Relaxed point defects in MoIr (P4/mmm)

Each is one defect in a periodic cell, named by the atoms that it adds and removes. Nearby atoms may have rearranged, and its site needn't be the most stable one. Unless it was free, the lattice is the bulk crystal's, which may come from another functional.

One Mo vacancy (Ir24Mo23), relaxed in r2SCAN:
47
Lattice="0 -5.5026 -7.7932 5.5026 8.2538 0 0 -16.5077 0" pbc="T T T"
Mo 0 -19.322 -7.79
Mo 0 -10.975 -7.792
Mo 2.766 -11.01 -7.788
Mo 2.737 -2.756 -7.788
Ir 1.372 -17.88 -5.857
Ir 1.371 -15.126 -5.857
Ir 1.368 -12.387 -5.851
Ir 4.13 -9.626 -5.857
Ir 4.131 -6.873 -5.857
Ir 4.134 -4.133 -5.851
Ir 4.125 -12.382 -5.82
Ir 1.372 -9.632 -5.849
Ir 1.378 -6.875 -5.822
Ir 1.378 -4.128 -5.82
Ir 4.131 -1.378 -5.849
Ir 4.124 1.379 -5.822
Mo 0 -16.502 -3.869
Mo 2.723 -13.768 -3.855
Mo 0 -13.744 -3.91
Mo 0 -11.005 -3.897
Mo 2.781 -11.005 -3.897
Mo 0 -8.266 -3.883
Mo 2.723 -8.242 -3.938
Mo 0 -5.508 -3.924
Mo 2.779 -5.514 -3.855
Mo 0 -2.751 -3.897
Mo 2.722 -2.751 -3.897
Mo 2.779 0.012 -3.938
Ir 1.378 -15.135 -1.971
Ir 4.125 -9.628 -1.973
Ir 4.124 -6.882 -1.971
Ir 1.378 -1.374 -1.973
Ir 1.372 -12.378 -1.945
Ir 1.368 -9.623 -1.942
Ir 1.371 -6.884 -1.937
Ir 1.372 -4.13 -1.936
Ir 4.131 -4.124 -1.945
Ir 4.134 -1.369 -1.942
Ir 4.131 1.37 -1.937
Ir 4.13 4.124 -1.936
Mo 0 -11.035 -0.001
Mo 2.766 -11 -0.006
Mo 0 -8.254 0
Mo 2.819 -8.254 0
Mo 0 -2.688 -0.003
Mo 2.737 -2.747 -0.006
Mo 2.683 0 0

One Ir vacancy (Ir23Mo24), relaxed in r2SCAN:
47
Lattice="0 -5.5026 -7.7932 5.5026 8.2538 0 0 -16.5077 0" pbc="T T T"
Mo 0.011 -19.271 -7.754
Mo 0.013 -5.495 -7.755
Mo 2.738 -5.495 -7.755
Mo 2.74 -2.763 -7.754
Ir 1.376 -15.136 -5.85
Ir 1.376 -17.879 -5.847
Ir 1.376 -12.381 -5.845
Ir 4.113 -12.381 -5.845
Ir 1.376 -9.625 -5.84
Ir 4.136 -9.636 -5.846
Ir 1.376 -6.882 -5.843
Ir 4.118 -6.871 -5.844
Ir 4.14 -4.127 -5.845
Ir 4.118 -1.383 -5.846
Ir 4.136 1.383 -5.844
Mo 0.004 -16.507 -3.894
Mo 0.006 -13.764 -3.893
Mo 2.745 -13.764 -3.893
Mo 0.002 -11.004 -3.889
Mo 2.75 -11.004 -3.889
Mo 2.754 -8.253 -3.889
Mo 0.011 -5.49 -3.935
Mo 2.74 -5.49 -3.935
Mo 0.013 -2.758 -3.935
Mo 2.738 -2.758 -3.935
Mo 2.747 0.001 -3.894
Mo 5.5 0.001 -3.889
Ir 1.376 -15.13 -1.951
Ir 1.376 -6.872 -1.954
Ir 4.126 -6.87 -1.965
Ir 4.128 1.384 -1.965
Ir 1.376 -12.387 -1.943
Ir 1.376 -9.629 -1.948
Ir 4.143 -9.629 -1.948
Ir 1.376 -4.129 -1.946
Ir 4.128 -4.136 -1.932
Ir 1.376 -1.376 -1.948
Ir 4.111 -1.376 -1.948
Ir 4.126 4.118 -1.932
Mo 2.754 -11.006 -0.008
Mo 0.002 -8.255 -0.008
Mo 2.75 -8.255 -0.008
Mo 0.006 -5.495 -0.004
Mo 2.745 -5.495 -0.004
Mo 0.004 -2.752 -0.003
Mo 2.747 -2.752 -0.003
Mo 5.5 -2.752 -0.008
